Relaxed structures from a DFT study of C2H4 adsorbed on fluorinated rutile TiO2(110), with 5.2 terminal F and 5.2 bridging F per nm²

They can include metastable forms and reference structures, such as a clean host or a free molecule. Learned potentials proposed many of the starting structures, and made any amorphous part.

A slab (C2F12H16O72Ti36), relaxed in r2SCAN+rVV10 with the first 54 atoms held:
138
Lattice="10.9719 0 0 3.3121 10.4601 0 0 0 32" pbc="T T F"
H 0.694 0.504 5
H 3.074 2.247 5
H 5.455 3.991 5
H 7.835 5.734 5
H 10.216 7.477 5
H 12.597 9.221 5
H 6.2 1.511 5.433
O 2.484 1.582 5.391
O 4.865 3.325 5.391
H 8.581 3.255 5.433
H 10.962 4.998 5.433
O 7.245 5.068 5.391
H 2.371 6.741 5.433
O 9.626 6.812 5.391
H 4.751 8.485 5.433
O 12.007 8.555 5.391
H 7.132 10.228 5.433
O 3.415 10.299 5.391
O 6.676 0.872 6.001
O 9.057 2.615 6.001
O 11.438 4.358 6.001
O 2.846 6.102 6.001
O 5.227 7.845 6.001
O 7.608 9.588 6.001
Ti 0 0 7.27
Ti 5.486 0 7.27
O 9.032 0.152 7.27
O 4.321 1.591 7.27
Ti 2.381 1.743 7.27
Ti 7.867 1.743 7.27
O 11.413 1.895 7.27
O 6.701 3.335 7.27
Ti 4.761 3.487 7.27
Ti 10.247 3.487 7.27
O 2.821 3.639 7.27
O 9.082 5.078 7.27
Ti 1.656 5.23 7.27
Ti 7.142 5.23 7.27
O 5.202 5.382 7.27
O 11.463 6.821 7.27
Ti 4.037 6.973 7.27
Ti 9.523 6.973 7.27
O 7.583 7.125 7.27
O 2.871 8.565 7.27
Ti 6.417 8.717 7.27
Ti 11.903 8.717 7.27
O 9.963 8.869 7.27
O 5.252 10.308 7.27
O 6.676 0.872 8.538
O 9.057 2.615 8.538
O 11.438 4.358 8.538
O 2.846 6.102 8.538
O 5.227 7.845 8.538
O 7.608 9.588 8.538
O 2.406 1.735 9.28
O 4.786 3.478 9.28
O 7.166 5.221 9.28
O 9.547 6.965 9.28
O 11.928 8.708 9.28
O 3.336 10.451 9.28
O 8.62 0.723 10.528
Ti 6.679 0.852 10.496
O 4.761 0.998 10.546
O 11 2.466 10.53
Ti 9.059 2.595 10.499
O 7.141 2.743 10.542
O 2.408 4.209 10.529
Ti 11.44 4.339 10.499
O 9.521 4.485 10.544
O 4.789 5.953 10.532
Ti 2.848 6.082 10.496
O 11.901 6.228 10.542
O 7.17 7.696 10.527
Ti 5.231 7.827 10.502
O 3.311 7.971 10.546
O 9.55 9.44 10.532
Ti 7.608 9.568 10.501
O 5.691 9.716 10.54
Ti 1.157 0.826 10.574
Ti 3.538 2.568 10.573
Ti 5.919 4.313 10.572
Ti 8.3 6.055 10.573
Ti 10.679 7.799 10.573
Ti 13.061 9.542 10.572
O 2.393 1.737 11.823
O 4.774 3.482 11.82
O 7.156 5.226 11.822
O 9.534 6.968 11.822
O 11.916 8.712 11.82
O 3.327 10.455 11.823
O 6.701 0.863 12.516
O 9.074 2.602 12.522
O 11.454 4.345 12.522
O 2.856 6.082 12.516
O 5.252 7.84 12.522
O 7.614 9.569 12.521
Ti 5.45 0.056 13.69
Ti 7.831 1.8 13.719
Ti 10.212 3.543 13.709
Ti 12.592 5.286 13.719
Ti 4.002 7.03 13.691
Ti 6.383 8.771 13.745
O 9.029 0.169 13.809
O 4.356 1.557 13.763
O 11.41 1.91 13.809
O 6.738 3.299 13.774
O 2.816 3.654 13.808
O 9.117 5.043 13.775
O 5.198 5.397 13.797
O 11.497 6.784 13.774
O 7.578 7.143 13.816
O 2.905 8.528 13.764
O 9.96 8.885 13.798
O 5.289 10.269 13.784
Ti 10.946 0.043 13.904
Ti 2.356 1.787 13.904
Ti 4.734 3.531 13.899
Ti 7.114 5.275 13.903
Ti 9.496 7.019 13.904
Ti 11.877 8.762 13.899
F 6.684 0.864 15.013
F 9.069 2.611 15.022
F 11.448 4.352 15.022
F 2.86 6.099 15.014
F 5.219 7.824 15.012
F 7.639 9.598 15.012
F 2.434 1.692 15.657
F 4.809 3.436 15.652
F 7.182 5.179 15.657
F 9.57 6.929 15.658
F 11.949 8.665 15.652
F 3.358 10.402 15.657
H 6.63 7.093 17.718
C 6.943 8.131 17.706
H 8.011 8.311 17.673
C 6.067 9.126 17.732
H 6.379 10.164 17.72
H 4.998 8.945 17.767

A slab (C2F12H16O72Ti36), relaxed in r2SCAN+rVV10 with the first 54 atoms held:
138
Lattice="10.9719 0 0 3.3121 10.4601 0 0 0 32" pbc="T T F"
H 0.694 0.504 5
H 3.074 2.247 5
H 5.455 3.991 5
H 7.835 5.734 5
H 10.216 7.477 5
H 12.597 9.221 5
H 6.2 1.511 5.433
O 2.484 1.582 5.391
O 4.865 3.325 5.391
H 8.581 3.255 5.433
H 10.962 4.998 5.433
O 7.245 5.068 5.391
H 2.371 6.741 5.433
O 9.626 6.812 5.391
H 4.751 8.485 5.433
O 12.007 8.555 5.391
H 7.132 10.228 5.433
O 3.415 10.299 5.391
O 6.676 0.872 6.001
O 9.057 2.615 6.001
O 11.438 4.358 6.001
O 2.846 6.102 6.001
O 5.227 7.845 6.001
O 7.608 9.588 6.001
Ti 0 0 7.27
Ti 5.486 0 7.27
O 9.032 0.152 7.27
O 4.321 1.591 7.27
Ti 2.381 1.743 7.27
Ti 7.867 1.743 7.27
O 11.413 1.895 7.27
O 6.701 3.335 7.27
Ti 4.761 3.487 7.27
Ti 10.247 3.487 7.27
O 2.821 3.639 7.27
O 9.082 5.078 7.27
Ti 1.656 5.23 7.27
Ti 7.142 5.23 7.27
O 5.202 5.382 7.27
O 11.463 6.821 7.27
Ti 4.037 6.973 7.27
Ti 9.523 6.973 7.27
O 7.583 7.125 7.27
O 2.871 8.565 7.27
Ti 6.417 8.717 7.27
Ti 11.903 8.717 7.27
O 9.963 8.869 7.27
O 5.252 10.308 7.27
O 6.676 0.872 8.538
O 9.057 2.615 8.538
O 11.438 4.358 8.538
O 2.846 6.102 8.538
O 5.227 7.845 8.538
O 7.608 9.588 8.538
O 2.405 1.735 9.28
O 4.786 3.478 9.28
O 7.166 5.221 9.28
O 9.548 6.965 9.28
O 11.928 8.708 9.28
O 3.336 10.451 9.28
O 8.619 0.723 10.532
Ti 6.678 0.851 10.496
O 4.759 0.998 10.542
O 11 2.466 10.528
Ti 9.06 2.597 10.502
O 7.141 2.741 10.546
O 2.408 4.21 10.532
Ti 11.438 4.338 10.501
O 9.521 4.486 10.54
O 4.79 5.954 10.529
Ti 2.849 6.082 10.496
O 11.902 6.228 10.546
O 7.17 7.696 10.53
Ti 5.229 7.826 10.499
O 3.311 7.973 10.542
O 9.55 9.439 10.529
Ti 7.61 9.569 10.499
O 5.691 9.715 10.543
Ti 1.158 0.825 10.573
Ti 3.537 2.569 10.574
Ti 5.919 4.312 10.571
Ti 8.299 6.056 10.575
Ti 10.68 7.798 10.573
Ti 13.061 9.543 10.572
O 2.392 1.738 11.822
O 4.774 3.482 11.82
O 7.157 5.225 11.823
O 9.535 6.967 11.822
O 11.916 8.712 11.82
O 3.326 10.456 11.822
O 6.685 0.852 12.516
O 9.082 2.61 12.522
O 11.444 4.339 12.521
O 2.871 6.094 12.516
O 5.244 7.832 12.523
O 7.624 9.575 12.522
Ti 5.45 0.056 13.719
Ti 7.831 1.8 13.691
Ti 10.213 3.541 13.745
Ti 12.592 5.286 13.691
Ti 4.001 7.03 13.719
Ti 6.382 8.773 13.709
O 9.027 0.168 13.797
O 4.354 1.554 13.774
O 11.408 1.913 13.816
O 6.734 3.299 13.763
O 2.818 3.655 13.797
O 9.119 5.039 13.785
O 5.199 5.399 13.808
O 11.498 6.787 13.763
O 7.58 7.14 13.809
O 2.908 8.529 13.774
O 9.958 8.884 13.808
O 5.287 10.273 13.776
Ti 10.944 0.045 13.904
Ti 2.354 1.789 13.904
Ti 4.735 3.532 13.899
Ti 7.115 5.273 13.904
Ti 9.498 7.017 13.904
Ti 11.876 8.761 13.899
F 6.69 0.869 15.013
F 9.047 2.594 15.012
F 11.47 4.367 15.012
F 2.854 6.095 15.014
F 5.239 7.84 15.022
F 7.617 9.582 15.022
F 2.428 1.7 15.658
F 4.806 3.436 15.651
F 7.186 5.173 15.657
F 9.575 6.922 15.657
F 11.95 8.667 15.652
F 3.351 10.411 15.657
H 10.274 1.872 17.69
C 10.691 2.873 17.704
H 11.773 2.944 17.699
H 8.838 3.881 17.735
C 9.919 3.952 17.729
H 10.337 4.952 17.745

A slab (C2F12H16O72Ti36), relaxed in r2SCAN+rVV10 with the first 54 atoms held:
138
Lattice="10.9719 0 0 3.3121 10.4601 0 0 0 32" pbc="T T F"
H 0.694 0.504 5
H 3.074 2.247 5
H 5.455 3.991 5
H 7.835 5.734 5
H 10.216 7.477 5
H 12.597 9.221 5
H 6.2 1.511 5.433
O 2.484 1.582 5.391
O 4.865 3.325 5.391
H 8.581 3.255 5.433
H 10.962 4.998 5.433
O 7.245 5.068 5.391
H 2.371 6.741 5.433
O 9.626 6.812 5.391
H 4.751 8.485 5.433
O 12.007 8.555 5.391
H 7.132 10.228 5.433
O 3.415 10.299 5.391
O 6.676 0.872 6.001
O 9.057 2.615 6.001
O 11.438 4.358 6.001
O 2.846 6.102 6.001
O 5.227 7.845 6.001
O 7.608 9.588 6.001
Ti 0 0 7.27
Ti 5.486 0 7.27
O 9.032 0.152 7.27
O 4.321 1.591 7.27
Ti 2.381 1.743 7.27
Ti 7.867 1.743 7.27
O 11.413 1.895 7.27
O 6.701 3.335 7.27
Ti 4.761 3.487 7.27
Ti 10.247 3.487 7.27
O 2.821 3.639 7.27
O 9.082 5.078 7.27
Ti 1.656 5.23 7.27
Ti 7.142 5.23 7.27
O 5.202 5.382 7.27
O 11.463 6.821 7.27
Ti 4.037 6.973 7.27
Ti 9.523 6.973 7.27
O 7.583 7.125 7.27
O 2.871 8.565 7.27
Ti 6.417 8.717 7.27
Ti 11.903 8.717 7.27
O 9.963 8.869 7.27
O 5.252 10.308 7.27
O 6.676 0.872 8.538
O 9.057 2.615 8.538
O 11.438 4.358 8.538
O 2.846 6.102 8.538
O 5.227 7.845 8.538
O 7.608 9.588 8.538
O 2.405 1.735 9.28
O 4.786 3.478 9.28
O 7.166 5.221 9.28
O 9.548 6.965 9.28
O 11.928 8.708 9.28
O 3.336 10.451 9.28
O 8.619 0.723 10.532
Ti 6.678 0.851 10.496
O 4.759 0.998 10.542
O 11 2.466 10.528
Ti 9.06 2.597 10.502
O 7.141 2.741 10.546
O 2.408 4.21 10.532
Ti 11.438 4.337 10.501
O 9.521 4.485 10.54
O 4.79 5.953 10.529
Ti 2.849 6.082 10.496
O 11.902 6.228 10.546
O 7.17 7.696 10.53
Ti 5.229 7.825 10.499
O 3.312 7.973 10.542
O 9.55 9.439 10.529
Ti 7.61 9.569 10.499
O 5.691 9.715 10.544
Ti 1.157 0.825 10.574
Ti 3.537 2.568 10.573
Ti 5.919 4.312 10.572
Ti 8.299 6.056 10.574
Ti 10.68 7.798 10.573
Ti 13.061 9.543 10.572
O 2.392 1.738 11.822
O 4.774 3.482 11.82
O 7.157 5.225 11.823
O 9.535 6.967 11.823
O 11.916 8.712 11.82
O 3.326 10.456 11.822
O 6.685 0.852 12.516
O 9.083 2.609 12.522
O 11.444 4.338 12.521
O 2.871 6.093 12.516
O 5.244 7.832 12.522
O 7.624 9.575 12.522
Ti 5.45 0.056 13.719
Ti 7.831 1.8 13.691
Ti 10.213 3.541 13.745
Ti 12.592 5.286 13.69
Ti 4.001 7.03 13.719
Ti 6.382 8.773 13.709
O 9.028 0.167 13.798
O 4.355 1.554 13.773
O 11.408 1.913 13.816
O 6.734 3.298 13.763
O 2.818 3.655 13.798
O 9.119 5.039 13.785
O 5.199 5.399 13.808
O 11.498 6.787 13.763
O 7.58 7.14 13.809
O 2.908 8.529 13.774
O 9.958 8.884 13.809
O 5.287 10.272 13.775
Ti 10.944 0.045 13.903
Ti 2.354 1.789 13.904
Ti 4.735 3.532 13.899
Ti 7.115 5.273 13.904
Ti 9.498 7.017 13.905
Ti 11.876 8.761 13.899
F 6.69 0.869 15.013
F 9.047 2.594 15.012
F 11.47 4.368 15.012
F 2.854 6.094 15.013
F 5.239 7.84 15.022
F 7.617 9.582 15.022
F 2.43 1.698 15.657
F 4.807 3.435 15.651
F 7.187 5.172 15.657
F 9.576 6.921 15.658
F 11.951 8.666 15.652
F 3.352 10.408 15.657
H 10.302 1.843 17.686
C 10.716 2.845 17.697
H 11.798 2.919 17.683
H 8.86 3.848 17.741
C 9.942 3.922 17.727
H 10.356 4.924 17.738

A slab (C2F12H16O72Ti36), relaxed in r2SCAN+rVV10 with the first 54 atoms held:
138
Lattice="10.9719 0 0 3.3121 10.4601 0 0 0 32" pbc="T T F"
H 0.694 0.504 5
H 3.074 2.247 5
H 5.455 3.991 5
H 7.835 5.734 5
H 10.216 7.477 5
H 12.597 9.221 5
H 6.2 1.511 5.433
O 2.484 1.582 5.391
O 4.865 3.325 5.391
H 8.581 3.255 5.433
H 10.962 4.998 5.433
O 7.245 5.068 5.391
H 2.371 6.741 5.433
O 9.626 6.812 5.391
H 4.751 8.485 5.433
O 12.007 8.555 5.391
H 7.132 10.228 5.433
O 3.415 10.299 5.391
O 6.676 0.872 6.001
O 9.057 2.615 6.001
O 11.438 4.358 6.001
O 2.846 6.102 6.001
O 5.227 7.845 6.001
O 7.608 9.588 6.001
Ti 0 0 7.27
Ti 5.486 0 7.27
O 9.032 0.152 7.27
O 4.321 1.591 7.27
Ti 2.381 1.743 7.27
Ti 7.867 1.743 7.27
O 11.413 1.895 7.27
O 6.701 3.335 7.27
Ti 4.761 3.487 7.27
Ti 10.247 3.487 7.27
O 2.821 3.639 7.27
O 9.082 5.078 7.27
Ti 1.656 5.23 7.27
Ti 7.142 5.23 7.27
O 5.202 5.382 7.27
O 11.463 6.821 7.27
Ti 4.037 6.973 7.27
Ti 9.523 6.973 7.27
O 7.583 7.125 7.27
O 2.871 8.565 7.27
Ti 6.417 8.717 7.27
Ti 11.903 8.717 7.27
O 9.963 8.869 7.27
O 5.252 10.308 7.27
O 6.676 0.872 8.538
O 9.057 2.615 8.538
O 11.438 4.358 8.538
O 2.846 6.102 8.538
O 5.227 7.845 8.538
O 7.608 9.588 8.538
O 2.406 1.734 9.28
O 4.785 3.478 9.28
O 7.167 5.221 9.28
O 9.547 6.965 9.28
O 11.927 8.708 9.28
O 3.337 10.452 9.28
O 8.619 0.723 10.527
Ti 6.681 0.852 10.501
O 4.76 0.998 10.546
O 10.999 2.466 10.532
Ti 9.056 2.596 10.501
O 7.14 2.742 10.54
O 2.41 4.21 10.528
Ti 11.442 4.337 10.496
O 9.522 4.485 10.546
O 4.789 5.953 10.53
Ti 2.847 6.084 10.499
O 11.903 6.229 10.542
O 7.169 7.695 10.529
Ti 5.231 7.824 10.499
O 3.311 7.972 10.544
O 9.55 9.44 10.532
Ti 7.609 9.569 10.496
O 5.691 9.715 10.542
Ti 1.157 0.825 10.573
Ti 3.539 2.568 10.571
Ti 5.919 4.313 10.574
Ti 8.3 6.054 10.573
Ti 10.68 7.799 10.572
Ti 13.061 9.542 10.574
O 2.393 1.739 11.82
O 4.776 3.482 11.823
O 7.154 5.223 11.823
O 9.535 6.969 11.821
O 11.917 8.713 11.822
O 3.324 10.454 11.822
O 6.702 0.866 12.521
O 9.063 2.596 12.521
O 11.462 4.35 12.516
O 2.863 6.089 12.522
O 5.243 7.831 12.522
O 7.617 9.568 12.516
Ti 5.45 0.057 13.69
Ti 7.832 1.798 13.744
Ti 10.212 3.543 13.691
Ti 12.592 5.287 13.718
Ti 4.001 7.029 13.709
Ti 6.382 8.773 13.719
O 9.027 0.169 13.816
O 4.353 1.555 13.762
O 11.41 1.912 13.797
O 6.739 3.296 13.784
O 2.819 3.656 13.808
O 9.118 5.043 13.764
O 5.199 5.397 13.81
O 11.499 6.786 13.774
O 7.577 7.141 13.809
O 2.906 8.529 13.774
O 9.959 8.884 13.799
O 5.287 10.271 13.773
Ti 10.945 0.046 13.903
Ti 2.355 1.788 13.899
Ti 4.734 3.531 13.903
Ti 7.118 5.273 13.906
Ti 9.495 7.018 13.899
Ti 11.876 8.761 13.904
F 6.665 0.854 15.012
F 9.089 2.623 15.011
F 11.445 4.351 15.013
F 2.859 6.097 15.022
F 5.236 7.839 15.022
F 7.622 9.586 15.013
F 2.426 1.692 15.651
F 4.807 3.428 15.656
F 7.196 5.175 15.658
F 9.57 6.923 15.652
F 11.943 8.666 15.657
F 3.362 10.414 15.657
H 7.656 0.103 17.659
H 9.317 0.898 17.744
C 8.239 1.015 17.71
C 7.664 2.211 17.734
H 6.587 2.329 17.699
H 8.248 3.123 17.789

A slab (C2F12H16O72Ti36), relaxed in r2SCAN+rVV10 with the first 54 atoms held:
138
Lattice="10.9719 0 0 3.3121 10.4601 0 0 0 32" pbc="T T F"
H 0.694 0.504 5
H 3.074 2.247 5
H 5.455 3.991 5
H 7.835 5.734 5
H 10.216 7.477 5
H 12.597 9.221 5
H 6.2 1.511 5.433
O 2.484 1.582 5.391
O 4.865 3.325 5.391
H 8.581 3.255 5.433
H 10.962 4.998 5.433
O 7.245 5.068 5.391
H 2.371 6.741 5.433
O 9.626 6.812 5.391
H 4.751 8.485 5.433
O 12.007 8.555 5.391
H 7.132 10.228 5.433
O 3.415 10.299 5.391
O 6.676 0.872 6.001
O 9.057 2.615 6.001
O 11.438 4.358 6.001
O 2.846 6.102 6.001
O 5.227 7.845 6.001
O 7.608 9.588 6.001
Ti 0 0 7.27
Ti 5.486 0 7.27
O 9.032 0.152 7.27
O 4.321 1.591 7.27
Ti 2.381 1.743 7.27
Ti 7.867 1.743 7.27
O 11.413 1.895 7.27
O 6.701 3.335 7.27
Ti 4.761 3.487 7.27
Ti 10.247 3.487 7.27
O 2.821 3.639 7.27
O 9.082 5.078 7.27
Ti 1.656 5.23 7.27
Ti 7.142 5.23 7.27
O 5.202 5.382 7.27
O 11.463 6.821 7.27
Ti 4.037 6.973 7.27
Ti 9.523 6.973 7.27
O 7.583 7.125 7.27
O 2.871 8.565 7.27
Ti 6.417 8.717 7.27
Ti 11.903 8.717 7.27
O 9.963 8.869 7.27
O 5.252 10.308 7.27
O 6.676 0.872 8.538
O 9.057 2.615 8.538
O 11.438 4.358 8.538
O 2.846 6.102 8.538
O 5.227 7.845 8.538
O 7.608 9.588 8.538
O 2.4 1.735 9.322
O 4.772 3.472 9.308
O 7.155 5.215 9.296
O 9.549 6.969 9.296
O 11.931 8.714 9.308
O 3.33 10.451 9.322
Ti 8.352 6.094 10.407
Ti 1.21 0.865 10.533
Ti 6.689 0.861 10.479
O 11.001 2.469 10.549
Ti 9.067 2.607 10.48
Ti 5.878 4.283 10.529
Ti 11.449 4.352 10.479
O 9.512 4.502 10.544
O 4.797 5.947 10.539
Ti 2.859 6.091 10.481
O 11.896 6.24 10.55
O 7.181 7.686 10.533
Ti 5.24 7.832 10.479
Ti 10.825 7.906 10.531
O 9.557 9.433 10.539
Ti 7.622 9.576 10.479
O 8.624 0.724 10.553
O 4.757 1.004 10.563
O 7.136 2.754 10.55
O 2.41 4.208 10.554
O 3.311 7.979 10.564
O 5.692 9.718 10.559
Ti 3.546 2.575 10.669
Ti 13.158 9.614 10.665
O 7.169 5.236 11.835
O 9.524 6.957 11.835
O 2.391 1.736 11.863
O 4.784 3.488 11.853
O 11.91 8.705 11.854
O 3.331 10.457 11.864
O 6.693 0.861 12.535
O 9.066 2.618 12.534
O 11.443 4.362 12.534
O 2.863 6.091 12.538
O 5.255 7.82 12.534
O 7.632 9.565 12.533
Ti 7.16 5.22 13.623
Ti 9.538 6.966 13.624
Ti 5.491 0.007 13.726
Ti 7.894 1.717 13.725
Ti 10.276 3.464 13.72
Ti 1.684 5.206 13.731
Ti 4.04 6.979 13.732
Ti 6.421 8.72 13.718
O 9.023 0.165 13.837
O 4.362 1.56 13.835
O 11.407 1.916 13.832
O 2.826 3.661 13.84
O 2.899 8.524 13.838
O 5.291 10.27 13.829
O 6.748 3.326 13.853
O 9.097 5.061 13.884
O 5.23 5.402 13.866
O 11.467 6.784 13.863
O 7.599 7.125 13.887
O 9.948 8.86 13.856
Ti 2.401 1.736 13.957
Ti 4.797 3.492 13.988
Ti 11.901 8.694 13.986
Ti 3.326 10.45 13.956
F 6.692 0.863 15.055
F 9.07 2.618 15.065
F 11.444 4.349 15.062
F 2.862 6.093 15.059
F 5.252 7.838 15.062
F 7.625 9.569 15.065
F 2.397 1.732 15.72
F 3.33 10.451 15.719
F 4.791 3.475 15.752
F 11.908 8.709 15.751
F 7.111 5.228 15.902
F 9.586 6.954 15.902
H 8.869 4.664 16.742
H 7.819 7.533 16.714
C 8.085 5.401 16.921
C 8.601 6.8 16.913
H 9.113 7.021 17.849
H 7.563 5.195 17.855

A slab (C2F12H16O72Ti36, net moment 2 μB), relaxed in r2SCAN+rVV10 with the first 54 atoms held:
138
Lattice="10.9719 0 0 3.3121 10.4601 0 0 0 32" pbc="T T F"
H 0.694 0.504 5
H 3.074 2.247 5
H 5.455 3.991 5
H 7.835 5.734 5
H 10.216 7.477 5
H 12.597 9.221 5
H 6.2 1.511 5.433
O 2.484 1.582 5.391
O 4.865 3.325 5.391
H 8.581 3.255 5.433
H 10.962 4.998 5.433
O 7.245 5.068 5.391
H 2.371 6.741 5.433
O 9.626 6.812 5.391
H 4.751 8.485 5.433
O 12.007 8.555 5.391
H 7.132 10.228 5.433
O 3.415 10.299 5.391
O 6.676 0.872 6.001
O 9.057 2.615 6.001
O 11.438 4.358 6.001
O 2.846 6.102 6.001
O 5.227 7.845 6.001
O 7.608 9.588 6.001
Ti 0 0 7.27
Ti 5.486 0 7.27
O 9.032 0.152 7.27
O 4.321 1.591 7.27
Ti 2.381 1.743 7.27
Ti 7.867 1.743 7.27
O 11.413 1.895 7.27
O 6.701 3.335 7.27
Ti 4.761 3.487 7.27
Ti 10.247 3.487 7.27
O 2.821 3.639 7.27
O 9.082 5.078 7.27
Ti 1.656 5.23 7.27
Ti 7.142 5.23 7.27
O 5.202 5.382 7.27
O 11.463 6.821 7.27
Ti 4.037 6.973 7.27
Ti 9.523 6.973 7.27
O 7.583 7.125 7.27
O 2.871 8.565 7.27
Ti 6.417 8.717 7.27
Ti 11.903 8.717 7.27
O 9.963 8.869 7.27
O 5.252 10.308 7.27
O 6.676 0.872 8.538
O 9.057 2.615 8.538
O 11.438 4.358 8.538
O 2.846 6.102 8.538
O 5.227 7.845 8.538
O 7.608 9.588 8.538
O 2.4 1.735 9.323
O 4.773 3.472 9.309
O 7.155 5.215 9.297
O 9.549 6.968 9.296
O 11.931 8.714 9.309
O 3.331 10.451 9.323
Ti 8.351 6.094 10.408
Ti 1.209 0.864 10.535
Ti 6.689 0.861 10.469
Ti 9.067 2.607 10.47
Ti 5.877 4.282 10.531
Ti 11.449 4.352 10.469
O 9.512 4.501 10.546
O 4.797 5.947 10.539
Ti 2.858 6.091 10.471
O 7.181 7.686 10.534
Ti 5.24 7.831 10.47
Ti 10.824 7.905 10.531
O 9.557 9.433 10.54
Ti 7.622 9.576 10.469
O 8.624 0.724 10.553
O 4.757 1.003 10.565
O 11.001 2.469 10.55
O 7.136 2.754 10.552
O 2.41 4.209 10.555
O 11.896 6.24 10.551
O 3.311 7.979 10.566
O 5.692 9.718 10.561
Ti 3.544 2.574 10.667
Ti 13.158 9.613 10.666
O 7.169 5.237 11.837
O 9.524 6.958 11.836
O 2.391 1.736 11.864
O 4.784 3.489 11.854
O 11.91 8.705 11.854
O 3.33 10.458 11.864
O 6.694 0.86 12.535
O 9.067 2.616 12.535
O 11.444 4.361 12.535
O 2.864 6.09 12.539
O 5.256 7.819 12.535
O 7.633 9.564 12.534
Ti 7.159 5.22 13.625
Ti 9.538 6.967 13.625
Ti 5.491 0.008 13.723
Ti 7.893 1.717 13.723
Ti 10.276 3.464 13.716
Ti 1.685 5.206 13.729
Ti 4.04 6.979 13.729
Ti 6.421 8.721 13.715
O 9.023 0.165 13.839
O 4.363 1.56 13.834
O 11.407 1.916 13.834
O 2.825 3.661 13.841
O 2.9 8.523 13.837
O 5.291 10.269 13.829
O 6.749 3.326 13.854
O 9.098 5.061 13.884
O 5.231 5.401 13.868
O 11.467 6.784 13.863
O 7.6 7.124 13.888
O 9.949 8.86 13.857
Ti 2.4 1.736 13.957
Ti 4.796 3.491 13.987
Ti 11.901 8.695 13.987
Ti 3.326 10.449 13.957
F 6.692 0.863 15.055
F 9.07 2.619 15.064
F 11.443 4.349 15.062
F 2.862 6.093 15.059
F 5.253 7.838 15.062
F 7.625 9.568 15.063
F 2.399 1.729 15.72
F 3.331 10.45 15.719
F 4.791 3.473 15.752
F 11.91 8.707 15.751
F 7.115 5.225 15.904
F 9.587 6.957 15.901
H 8.878 4.665 16.736
H 7.82 7.529 16.714
C 8.093 5.398 16.92
C 8.604 6.798 16.913
H 9.116 7.021 17.849
H 7.575 5.187 17.856
